Relaxed structures from a DFT study of an O vacancy in amorphous InGaZnO4 (cooled at 3 K/ps)

They can include metastable forms and reference structures, such as a clean host or a free molecule. Learned potentials proposed many of the starting structures, and made any amorphous part.

A periodic cell (Ga24In24O95Zn24, charge +2), relaxed in r2SCAN:
167
Lattice="12.9457 0 0 0 12.9457 0 0 0 12.9457" pbc="T T T"
Zn 1.264 2.598 0.012
Zn 3.365 7.967 0.031
O 8.018 3.064 0.093
In 11.195 8.431 0.097
O 8.253 12.912 0.248
O 5.612 1.152 0.399
O 12.43 6.659 0.4
O 5.249 7.9 0.399
Ga 11.974 4.799 0.757
O 9.51 7.511 0.756
In 2.187 10.481 0.781
Ga 4.624 12.488 0.775
Ga 9.84 0.596 0.995
Zn 12.362 11.545 0.995
Zn 7.278 1.65 1.339
O 12.334 9.58 1.348
Ga 9.299 3.744 1.434
O 7.588 9.944 1.394
O 4.704 4.604 1.587
In 6.401 5.953 1.572
Zn 5.715 9.469 1.585
O 4.258 10.831 1.645
In 4.34 2.46 1.659
O 0.962 1.986 1.798
In 1.143 6.806 1.846
O 2.367 8.625 1.858
O 10.886 12.356 1.864
O 0.573 4.818 1.959
Ga 8.651 8.562 1.965
O 1.144 11.727 2.027
O 3.796 0.526 2.214
O 10.919 4.213 2.216
O 9.129 1.862 2.253
O 7.982 4.727 2.273
Zn 1.889 0.518 2.545
O 7.298 7.54 2.607
O 6.177 2.317 2.993
Ga 1.028 3.382 2.956
O 2.909 6.363 3.046
Ga 11.899 9.147 3.072
O 9.975 9.049 3.221
O 2.921 3.344 3.425
O 12.795 7.584 3.355
Ga 3.197 8.155 3.443
Ga 4.004 5.016 3.522
O 4.87 8.925 3.485
Zn 4.484 10.972 3.637
O 5.768 5.693 3.72
Zn 11.004 12.038 3.704
In 7.239 4.03 4.032
Zn 1.039 11.344 3.982
Zn 11.233 4.465 4.101
O 12.24 10.589 4.147
Ga 5.905 0.943 4.241
Zn 9.391 1.662 4.218
O 5.935 12.057 4.271
O 12.899 3.358 4.441
In 6.313 7.702 4.407
O 1.228 0.345 4.514
O 2.869 11.028 4.74
O 9.396 3.587 4.781
Ga 9.353 9.587 4.885
O 10.998 0.679 4.987
O 2.272 8.122 4.985
O 9.43 11.447 4.983
O 7.647 1.015 5.1
O 4.368 1.427 5.149
O 7.548 9.316 5.123
Ga 3.292 2.926 5.316
In 0.378 7.078 5.296
O 3.942 4.616 5.424
O 11.442 5.981 5.362
In 12.889 1.666 5.628
Zn 7.397 11.832 5.556
In 2.901 12.927 5.849
O 6.716 3.906 5.964
O 10.182 8.655 6.21
In 2.13 9.652 6.348
Ga 10.355 12.399 6.316
O 6.067 7.271 6.383
O 2.078 2.133 6.475
Zn 7.376 2.166 6.618
Ga 9.637 3.932 6.595
Ga 10.426 6.867 6.589
O 1.085 5.687 6.679
In 5.387 5.321 6.812
O 0.365 8.578 6.782
O 11.385 3.363 6.943
O 9.174 5.646 7.107
O 11.589 11.309 7.07
In 7.11 9.034 7.178
O 1.745 11.529 7.163
Zn 12.899 4.401 7.382
O 7.706 11.213 7.37
O 4.132 12.779 7.543
O 9.771 0.489 7.673
O 12.815 1.14 7.715
O 3.206 8.512 7.778
In 11.618 9.356 7.758
O 8.753 2.967 7.872
In 2.089 6.756 8.073
O 6.381 1.816 8.182
O 11.275 7.299 8.202
Zn 10.907 1.986 8.3
O 3.799 5.597 8.295
In 0.049 12.104 8.404
O 5.736 9.776 8.513
O 8.069 7.91 8.606
Ga 4.855 1.034 8.725
In 1.699 1.908 8.671
Zn 3.08 11.621 8.652
O 6.328 5.17 8.755
Zn 6.537 11.469 8.927
In 8.257 5.838 8.986
O 0.793 3.713 9.059
Ga 4.364 8.831 9.16
O 0.105 10.169 9.327
O 3.594 2.162 9.429
Ga 7.536 2.656 9.377
O 10.085 9.921 9.409
In 9.359 12.365 9.367
O 1.746 12.775 9.609
Ga 4.853 5.691 9.769
Ga 11.232 7.046 9.983
O 1.795 7.402 9.984
O 3.422 10.25 9.978
O 11.386 12.503 10.01
O 5.396 12.694 9.978
O 11.239 2.657 10.139
Ga 8.782 8.772 10.058
O 8.564 1.328 10.318
O 8.29 4.184 10.344
O 12.292 5.648 10.336
Zn 1.597 9.341 10.31
O 5.04 7.506 10.358
Ga 12.612 3.844 10.508
O 7.862 11.6 10.509
O 9.474 6.965 10.575
O 6.183 2.441 10.851
In 11.639 10.546 10.889
Zn 4.245 2.783 11.128
O 12.057 8.291 11.113
Zn 4.473 11.344 11.165
Zn 11.87 0.964 11.271
O 4.769 4.771 11.343
O 7.535 8.937 11.414
In 6.839 0.495 11.528
O 0.793 1.443 11.476
In 9.587 2.88 11.505
Ga 1.543 12.724 11.477
In 0.745 6.671 11.59
Zn 6.765 4.123 11.791
Ga 6.265 7.676 11.799
O 0.217 11.556 12.134
O 2.053 9.122 12.185
O 0.116 4.048 12.296
O 10.158 10.211 12.333
O 7.089 6.07 12.435
Zn 9.086 6.152 12.389
O 3.067 12.18 12.426
In 8.072 10.815 12.525
O 5.85 11.577 12.478
O 10.737 1.556 12.691
O 3.222 2.924 12.809
O 10.204 4.6 12.756
Zn 3.535 4.879 12.923
O 2.322 6.321 12.938

A periodic cell (Ga24In24O95Zn24, charge +2), relaxed in HSE06:
167
Lattice="12.9457 0 0 0 12.9457 0 0 0 12.9457" pbc="T T T"
Zn 1.276 2.617 0.01
Zn 3.347 7.967 0.025
O 8.026 3.075 0.096
In 11.206 8.433 0.086
O 8.257 12.9 0.233
O 5.622 1.161 0.407
O 12.434 6.656 0.409
O 5.239 7.926 0.375
O 9.524 7.522 0.742
Ga 11.971 4.806 0.77
In 2.237 10.494 0.814
Ga 4.625 12.505 0.768
Ga 9.833 0.589 0.994
Zn 12.363 11.522 0.994
Zn 7.283 1.663 1.34
Ga 9.304 3.739 1.438
O 12.311 9.567 1.356
O 7.6 9.929 1.364
In 4.347 2.47 1.646
O 4.721 4.607 1.586
In 6.422 5.937 1.579
Zn 5.719 9.472 1.567
O 4.276 10.853 1.652
O 0.968 2.008 1.798
In 1.144 6.807 1.854
O 2.364 8.625 1.869
O 10.89 12.365 1.861
O 0.563 4.828 1.977
Ga 8.657 8.555 1.958
O 1.153 11.723 2.02
O 3.783 0.552 2.181
O 10.917 4.215 2.22
O 9.127 1.857 2.252
O 7.985 4.713 2.286
Zn 1.879 0.525 2.531
O 7.298 7.535 2.593
O 6.172 2.32 2.999
Ga 1.03 3.391 2.962
O 2.914 6.364 3.046
Ga 11.894 9.136 3.078
O 9.97 9.035 3.227
O 2.921 3.357 3.43
O 12.818 7.593 3.37
Ga 4.006 5.02 3.528
Ga 3.193 8.151 3.451
O 4.868 8.918 3.481
O 5.772 5.691 3.713
Zn 4.49 10.96 3.654
Zn 10.989 12.027 3.7
In 7.234 4.028 4.034
Zn 1.04 11.343 3.977
Zn 11.237 4.465 4.11
O 12.239 10.59 4.127
Ga 5.903 0.947 4.242
Zn 9.387 1.665 4.227
O 5.938 12.065 4.256
O 12.897 3.334 4.442
In 6.312 7.7 4.389
O 1.239 0.339 4.514
O 9.392 3.584 4.798
O 2.869 11.024 4.754
Ga 9.35 9.574 4.891
O 10.994 0.667 4.995
O 2.286 8.12 5.001
O 9.431 11.434 4.991
O 7.632 1.027 5.106
O 4.356 1.414 5.138
O 7.553 9.281 5.12
Ga 3.296 2.92 5.31
In 0.383 7.1 5.314
O 3.954 4.604 5.425
O 11.459 5.994 5.359
Zn 7.395 11.831 5.544
In 12.896 1.642 5.612
In 2.898 12.918 5.849
O 6.708 3.924 5.953
O 10.174 8.645 6.215
Ga 10.35 12.392 6.325
O 6.051 7.269 6.356
In 2.124 9.643 6.36
O 2.081 2.131 6.466
Zn 7.353 2.188 6.621
Ga 9.638 3.926 6.609
Ga 10.443 6.865 6.592
O 1.065 5.734 6.727
O 0.326 8.64 6.725
In 5.388 5.333 6.805
O 11.383 3.376 6.961
O 9.201 5.643 7.122
O 11.58 11.311 7.087
In 7.101 9.018 7.167
O 1.742 11.521 7.161
O 7.681 11.184 7.339
Zn 12.9 4.412 7.404
O 4.104 12.798 7.549
O 9.778 0.488 7.683
O 12.828 1.123 7.689
O 3.169 8.506 7.811
In 11.604 9.36 7.755
O 8.732 2.971 7.871
In 2.112 6.734 8.121
O 6.368 1.828 8.189
O 11.299 7.303 8.195
Zn 10.947 1.978 8.293
O 3.817 5.593 8.302
In 0.049 12.092 8.401
O 5.727 9.762 8.489
In 1.707 1.898 8.646
O 8.056 7.898 8.594
Ga 4.854 1.03 8.73
O 6.339 5.193 8.738
Zn 3.058 11.63 8.656
Zn 6.553 11.444 8.918
In 8.265 5.833 8.976
O 0.786 3.678 9.066
Ga 4.361 8.842 9.161
O 0.102 10.168 9.334
O 3.583 2.144 9.431
Ga 7.53 2.655 9.38
O 10.11 9.866 9.415
In 9.362 12.441 9.408
O 1.72 12.788 9.611
Ga 4.88 5.704 9.764
Ga 11.243 7.05 9.972
O 1.77 7.369 10.023
Ga 8.786 8.748 10.04
O 3.423 10.256 9.968
O 11.376 12.502 10.009
O 5.41 12.685 9.964
O 11.232 2.645 10.15
O 8.552 1.34 10.333
O 8.284 4.181 10.339
O 12.274 5.624 10.315
Zn 1.589 9.319 10.334
O 5.048 7.513 10.352
Ga 12.603 3.823 10.509
O 7.881 11.606 10.497
O 9.48 6.946 10.551
O 6.182 2.429 10.856
In 11.628 10.541 10.872
Zn 4.243 2.795 11.115
O 12.064 8.269 11.122
Zn 4.454 11.364 11.162
Zn 11.87 0.947 11.298
O 4.783 4.776 11.329
O 7.546 8.934 11.397
In 6.828 0.487 11.533
O 0.784 1.441 11.504
In 9.583 2.888 11.509
Ga 1.526 12.722 11.482
In 0.721 6.582 11.598
Zn 6.771 4.121 11.787
Ga 6.268 7.688 11.801
O 0.17 11.587 12.115
O 2.11 9.199 12.197
O 0.128 4.082 12.288
O 10.17 10.212 12.325
O 7.085 6.081 12.45
Zn 9.09 6.158 12.381
O 3.06 12.2 12.424
In 8.094 10.811 12.51
O 5.845 11.598 12.469
O 10.711 1.556 12.687
O 3.234 2.947 12.809
O 10.204 4.597 12.763
Zn 3.56 4.897 12.92
O 2.313 6.321 12.939

A periodic cell (Ga24In24O95Zn24, charge +2), relaxed in r2SCAN:
167
Lattice="12.9457 0 0 0 12.9457 0 0 0 12.9457" pbc="T T T"
Zn 1.245 2.599 0.017
Zn 3.37 7.946 0.032
O 8.007 3.028 0.082
In 11.163 8.427 0.079
O 8.287 12.87 0.165
O 12.414 6.652 0.4
O 5.248 7.86 0.418
O 5.627 1.153 0.464
Ga 11.964 4.793 0.762
O 9.509 7.486 0.776
In 2.187 10.474 0.756
Ga 4.623 12.482 0.782
Ga 9.832 0.581 0.973
Zn 12.367 11.528 0.993
O 12.328 9.562 1.327
Zn 7.26 1.726 1.413
Ga 9.306 3.737 1.428
O 7.589 9.947 1.444
O 4.682 4.595 1.597
In 6.388 5.926 1.567
Zn 5.726 9.421 1.609
O 4.281 10.814 1.611
In 4.296 2.461 1.685
O 0.966 1.981 1.808
In 1.133 6.798 1.838
O 10.889 12.354 1.846
O 2.365 8.621 1.85
O 0.571 4.806 1.956
Ga 8.649 8.544 1.975
O 1.155 11.71 2.024
O 3.783 0.511 2.218
O 9.116 1.835 2.248
O 10.918 4.199 2.235
O 7.962 4.685 2.264
Zn 1.875 0.504 2.554
O 7.287 7.517 2.592
O 6.145 2.345 3.025
Ga 1.018 3.378 2.967
O 2.901 6.353 3.048
Ga 11.905 9.133 3.055
O 9.988 9.024 3.215
O 2.913 3.337 3.446
O 12.802 7.574 3.358
Ga 3.189 8.147 3.436
Ga 3.998 5.011 3.538
O 4.865 8.916 3.482
Zn 4.476 10.968 3.611
O 5.766 5.682 3.721
Zn 11.01 12.032 3.686
Zn 1.049 11.328 3.984
In 7.242 4.043 4.054
Zn 11.221 4.457 4.123
O 12.247 10.582 4.122
Ga 5.898 0.94 4.239
Zn 9.401 1.668 4.225
O 5.94 12.057 4.207
In 6.31 7.686 4.395
O 1.234 0.331 4.522
O 12.893 3.349 4.455
O 2.883 11.025 4.736
O 9.388 3.59 4.804
Ga 9.372 9.565 4.879
O 10.998 0.67 4.98
O 2.278 8.116 4.984
O 9.449 11.428 4.958
O 7.643 1.013 5.082
O 7.56 9.299 5.079
O 4.371 1.414 5.163
Ga 3.297 2.919 5.335
In 0.376 7.068 5.3
O 3.973 4.597 5.438
O 11.433 5.979 5.373
Zn 7.413 11.803 5.464
In 12.892 1.649 5.627
In 2.915 12.917 5.862
O 6.767 3.928 5.998
O 10.182 8.643 6.218
In 2.144 9.643 6.348
Ga 10.374 12.368 6.305
O 6.085 7.261 6.375
O 2.091 2.111 6.49
Zn 7.371 2.139 6.608
Ga 9.594 3.949 6.63
Ga 10.423 6.855 6.615
O 1.093 5.674 6.675
In 5.414 5.317 6.84
O 0.386 8.566 6.784
O 11.356 3.39 6.956
O 11.646 11.294 7.02
In 7.11 9.028 7.135
O 9.149 5.663 7.169
O 1.768 11.528 7.157
O 7.695 11.204 7.274
Zn 12.874 4.418 7.387
O 4.172 12.759 7.564
O 9.796 0.441 7.676
O 12.806 1.14 7.709
O 3.204 8.508 7.788
In 11.643 9.342 7.758
O 8.77 2.88 7.867
In 2.088 6.747 8.075
O 6.317 1.92 8.16
O 11.31 7.277 8.2
Zn 10.889 1.987 8.278
O 3.807 5.587 8.297
O 5.713 9.797 8.44
In 0.055 12.1 8.395
Ga 4.863 1.037 8.744
In 1.681 1.911 8.679
O 8.083 8.072 8.672
Zn 3.079 11.615 8.651
O 6.352 5.275 8.791
Zn 6.526 11.507 8.785
O 0.773 3.712 9.062
In 8.264 5.962 9.071
Ga 4.383 8.84 9.149
O 0.167 10.173 9.323
Ga 7.533 2.633 9.364
O 10.227 9.934 9.359
In 9.4 12.34 9.382
O 3.573 2.121 9.46
O 1.75 12.774 9.602
Ga 4.842 5.726 9.782
Ga 11.173 7.055 9.987
O 1.836 7.396 9.989
Ga 8.604 9.241 9.995
O 3.464 10.266 9.982
O 11.419 12.505 10.031
O 5.535 12.705 9.963
O 11.218 2.655 10.131
O 8.486 1.208 10.318
O 8.277 4.121 10.322
O 12.301 5.676 10.33
Zn 1.643 9.338 10.295
O 7.998 11.129 10.284
O 5.047 7.536 10.372
Ga 12.58 3.872 10.502
O 9.468 6.839 10.589
O 6.146 2.459 10.853
In 11.694 10.531 10.888
Zn 4.206 2.821 11.125
O 12.053 8.288 11.111
Zn 4.534 11.365 11.132
Zn 11.886 0.986 11.267
O 4.733 4.789 11.343
O 0.807 1.425 11.488
In 9.575 2.872 11.497
O 7.579 8.88 11.528
Ga 1.568 12.715 11.471
In 6.799 0.582 11.618
In 0.729 6.71 11.58
Zn 6.763 4.126 11.77
Ga 6.277 7.653 11.819
O 2.075 9.107 12.172
O 0.277 11.521 12.151
O 0.073 4.016 12.298
O 10.163 10.226 12.308
O 7.078 6.03 12.439
Zn 9.088 6.15 12.382
O 5.905 11.623 12.444
O 3.116 12.186 12.401
In 8.066 10.796 12.559
O 10.725 1.553 12.676
O 3.208 2.922 12.821
O 10.185 4.572 12.778
Zn 3.514 4.881 12.937
O 2.299 6.32 12.935

A periodic cell (Ga24In24O95Zn24, charge +2), relaxed in HSE06:
167
Lattice="12.9457 0 0 0 12.9457 0 0 0 12.9457" pbc="T T T"
Zn 1.253 2.61 0.015
Zn 3.355 7.945 0.034
O 8.012 3.04 0.083
In 11.173 8.429 0.072
O 8.301 12.845 0.128
O 12.419 6.648 0.411
O 5.244 7.881 0.401
O 5.641 1.16 0.476
Ga 11.962 4.798 0.775
O 9.521 7.497 0.761
In 2.232 10.483 0.785
Ga 4.627 12.497 0.779
Ga 9.819 0.573 0.966
Zn 12.368 11.507 0.993
O 12.303 9.551 1.338
Zn 7.255 1.764 1.425
Ga 9.311 3.735 1.429
O 7.6 9.928 1.417
O 4.697 4.597 1.594
In 6.406 5.912 1.571
Zn 5.728 9.427 1.594
O 4.293 10.834 1.618
In 4.297 2.471 1.671
O 0.978 2.001 1.811
In 1.135 6.797 1.847
O 10.891 12.364 1.839
O 2.362 8.619 1.863
O 0.561 4.816 1.978
Ga 8.656 8.533 1.972
O 1.165 11.704 2.016
O 3.774 0.537 2.188
O 9.111 1.827 2.243
O 10.914 4.2 2.238
O 7.959 4.664 2.273
Zn 1.868 0.508 2.543
O 7.295 7.503 2.585
O 6.135 2.355 3.036
Ga 1.02 3.385 2.974
O 2.909 6.352 3.05
Ga 11.901 9.122 3.064
O 9.984 9.009 3.224
O 12.829 7.585 3.372
Ga 3.187 8.142 3.445
O 2.914 3.349 3.45
Ga 4.002 5.013 3.543
O 4.865 8.908 3.476
Zn 4.483 10.957 3.628
O 5.77 5.68 3.715
Zn 10.993 12.022 3.679
Zn 1.05 11.327 3.979
In 7.237 4.045 4.059
Zn 11.227 4.456 4.133
O 12.245 10.584 4.103
Ga 5.893 0.944 4.24
Zn 9.396 1.671 4.232
O 5.945 12.066 4.191
In 6.311 7.685 4.377
O 1.246 0.324 4.523
O 12.892 3.322 4.456
O 9.382 3.59 4.817
O 2.884 11.019 4.751
Ga 9.369 9.553 4.885
O 10.994 0.661 4.987
O 2.297 8.111 5.002
O 9.452 11.417 4.966
O 7.628 1.024 5.087
O 7.566 9.266 5.077
O 4.359 1.399 5.154
Ga 3.302 2.91 5.33
In 0.385 7.089 5.316
O 3.986 4.583 5.439
O 11.451 5.992 5.367
Zn 7.414 11.808 5.452
In 12.902 1.624 5.613
In 2.912 12.907 5.866
O 6.763 3.946 5.993
O 10.178 8.634 6.222
O 6.069 7.261 6.347
Ga 10.371 12.364 6.311
In 2.142 9.636 6.359
O 2.094 2.108 6.482
Zn 7.355 2.16 6.613
Ga 9.593 3.95 6.641
Ga 10.442 6.854 6.614
O 1.075 5.718 6.724
O 0.351 8.628 6.724
In 5.416 5.33 6.832
O 11.351 3.412 6.976
O 11.63 11.296 7.042
In 7.098 9.017 7.122
O 9.169 5.666 7.175
O 7.67 11.179 7.246
O 1.763 11.522 7.155
Zn 12.87 4.434 7.418
O 4.147 12.777 7.572
O 9.796 0.434 7.685
O 12.816 1.126 7.686
O 3.168 8.504 7.821
In 11.636 9.343 7.753
O 8.759 2.881 7.866
In 2.114 6.726 8.119
O 6.31 1.926 8.17
O 11.336 7.274 8.191
Zn 10.903 1.987 8.27
O 3.828 5.586 8.303
O 5.695 9.787 8.406
In 0.051 12.091 8.394
In 1.685 1.902 8.657
O 8.069 8.072 8.659
Zn 3.055 11.627 8.656
Ga 4.864 1.034 8.751
O 6.367 5.304 8.775
Zn 6.529 11.482 8.777
O 0.766 3.681 9.074
In 8.273 5.968 9.057
Ga 4.378 8.853 9.152
O 0.167 10.174 9.328
Ga 7.53 2.627 9.369
O 10.256 9.862 9.373
In 9.398 12.394 9.414
O 3.562 2.106 9.459
O 1.722 12.787 9.605
Ga 4.872 5.742 9.777
Ga 11.183 7.062 9.975
O 1.813 7.369 10.023
Ga 8.611 9.238 9.972
O 3.466 10.276 9.975
O 11.404 12.496 10.031
O 5.548 12.7 9.954
O 11.21 2.647 10.141
O 8.476 1.216 10.329
O 8.27 4.117 10.318
O 12.285 5.655 10.315
Zn 1.638 9.32 10.316
O 8.029 11.126 10.253
O 5.057 7.546 10.365
Ga 12.57 3.855 10.507
O 9.477 6.817 10.564
O 6.144 2.447 10.861
In 11.688 10.52 10.875
Zn 4.204 2.833 11.109
O 12.065 8.264 11.123
Zn 4.519 11.387 11.134
Zn 11.876 0.972 11.284
O 4.747 4.795 11.327
O 0.792 1.415 11.519
In 9.57 2.883 11.5
O 7.581 8.888 11.504
Ga 1.549 12.708 11.477
In 6.793 0.58 11.628
In 0.705 6.642 11.588
Zn 6.768 4.127 11.761
Ga 6.28 7.668 11.821
O 0.24 11.534 12.134
O 2.131 9.172 12.184
O 0.079 4.04 12.297
O 10.172 10.217 12.297
O 7.075 6.043 12.45
Zn 9.092 6.158 12.37
O 5.903 11.638 12.441
O 3.109 12.203 12.4
In 8.085 10.783 12.544
O 10.696 1.556 12.671
O 3.217 2.942 12.819
O 10.184 4.572 12.785
Zn 3.535 4.896 12.93
O 2.289 6.318 12.938

A periodic cell (Ga24In24O95Zn24), relaxed in r2SCAN:
167
Lattice="12.9457 0 0 0 12.9457 0 0 0 12.9457" pbc="T T T"
Zn 3.464 4.859 0.031
O 2.298 6.302 0.066
Zn 3.4 7.898 0.078
In 11.201 8.346 0.118
O 5.465 1.163 0.181
O 8.26 12.933 0.221
Zn 1.029 2.403 0.29
O 12.494 6.618 0.429
O 5.253 7.84 0.353
In 2.214 10.383 0.677
Ga 4.641 12.435 0.684
O 5.147 4.333 0.832
O 9.527 7.396 0.786
Ga 12.029 4.835 0.919
Ga 9.833 0.585 0.982
Zn 12.373 11.409 1.015
Zn 7.22 1.801 1.265
In 6.348 5.898 1.448
O 12.361 9.456 1.401
O 7.689 10 1.454
O 4.336 10.734 1.531
In 4.288 2.436 1.56
Ga 9.444 3.76 1.617
Zn 5.824 9.341 1.615
O 10.929 12.366 1.825
In 1.165 6.798 1.913
Ga 8.671 8.517 1.932
O 2.426 8.583 1.889
O 1.206 11.612 2.017
O 3.801 0.442 2.118
O 0.878 1.897 2.114
O 7.914 4.586 2.119
O 0.599 4.824 2.124
O 9.162 1.931 2.2
O 7.123 7.615 2.335
O 10.976 4.338 2.402
Zn 1.943 0.408 2.593
O 6.09 2.168 2.77
Ga 1.231 3.41 3.065
O 3.119 3.475 3.085
Ga 11.922 9.101 3.143
O 2.945 6.309 3.151
O 9.991 9.013 3.22
O 5.67 5.652 3.549
O 12.894 7.587 3.492
Ga 3.255 8.098 3.54
O 4.918 8.862 3.504
Zn 4.473 10.86 3.546
Zn 11.07 12.115 3.679
Ga 3.957 4.945 3.842
Ga 5.845 0.873 4.014
Zn 1.11 11.214 3.995
In 7.671 4.702 4.146
O 12.242 10.627 4.101
O 5.909 11.995 4.117
Zn 9.264 1.698 4.266
Zn 11.394 4.373 4.285
In 6.5 7.646 4.341
O 1.324 0.208 4.583
O 0.148 3.376 4.592
O 8.451 6.605 4.566
Ga 9.318 9.639 4.835
O 2.916 10.892 4.773
O 9.483 3.579 4.876
O 9.454 11.501 4.939
O 11.039 0.727 4.979
O 7.523 1.03 5.038
O 4.344 1.314 5.015
O 7.491 9.468 5.026
O 2.445 8.017 5.178
In 0.479 7.05 5.442
Zn 7.388 11.794 5.359
O 11.419 5.967 5.456
In 0.139 1.598 5.604
O 3.923 4.461 5.637
O 6.761 4.141 5.838
Ga 9.767 6.762 5.823
In 3.044 12.786 5.873
Ga 3.867 2.701 6.162
O 9.975 8.577 6.185
O 5.992 7.343 6.322
Ga 10.394 12.434 6.294
Zn 6.848 2.28 6.387
O 0.186 8.816 6.483
In 2.135 9.546 6.529
O 2.268 1.906 6.704
Ga 9.41 3.852 6.748
In 5.442 5.404 6.873
O 0.873 5.788 7.055
In 7.051 9.082 7.086
O 11.47 11.212 7.097
O 9.122 5.632 7.178
O 7.59 11.274 7.236
O 1.841 11.502 7.221
O 11.163 3.59 7.27
Zn 11.959 5.35 7.412
O 5.209 2.507 7.459
O 8.282 2.71 7.633
O 4.348 12.771 7.643
O 9.89 0.545 7.682
O 12.817 1.099 7.674
In 11.483 9.129 7.673
O 5.335 9.825 7.985
Zn 5.984 11.708 8.18
Zn 11.105 1.98 8.331
O 3.823 5.71 8.303
O 11.364 7.066 8.254
O 2.657 8.5 8.401
In 12.939 11.967 8.355
In 1.609 1.819 8.735
In 1.892 6.412 8.735
O 7.877 8.158 8.727
Zn 3.087 11.809 8.744
O 6.431 5.319 8.809
Ga 4.979 1.389 8.954
In 8.34 6.086 9.066
Ga 4.336 8.866 9.126
O 0.157 10.065 9.289
In 9.317 12.43 9.328
Ga 7.738 2.825 9.351
O 10.317 9.587 9.4
O 1.563 12.685 9.654
O 3.4 1.733 9.758
Ga 4.905 5.718 9.76
O 5.743 12.79 9.839
O 1.341 3.538 9.889
Ga 11.203 7.022 10.05
Ga 8.626 9.219 10.048
O 3.588 10.383 10.006
O 11.377 12.401 10.02
O 6.133 2.453 10.137
O 8.706 4.202 10.089
O 11.38 2.579 10.188
Zn 1.749 9.46 10.164
O 8.583 1.287 10.258
O 5.03 7.563 10.324
O 8.216 11.092 10.361
O 12.247 5.571 10.505
O 9.468 6.956 10.646
Ga 12.671 3.811 10.733
In 11.682 10.423 10.86
Zn 3.078 3.142 10.974
Zn 4.744 11.464 11.035
O 4.46 4.639 11.149
O 12.136 8.223 11.167
Zn 11.834 0.877 11.273
In 6.855 0.77 11.538
In 9.607 2.922 11.523
In 0.881 6.816 11.485
Ga 1.546 12.575 11.529
O 7.56 8.909 11.565
O 0.706 1.19 11.792
Ga 6.283 7.66 11.762
Zn 6.197 3.953 11.972
O 2.082 8.909 12.015
O 7.004 5.977 12.238
O 0.348 11.267 12.186
Zn 8.991 6.087 12.359
O 10.241 10.175 12.383
O 6.006 11.65 12.401
O 3.132 12.036 12.354
O 7.658 2.774 12.547
O 12.814 3.797 12.562
In 8.11 10.854 12.556
O 10.688 1.539 12.661
O 2.891 2.984 12.913
O 10.038 4.5 12.926
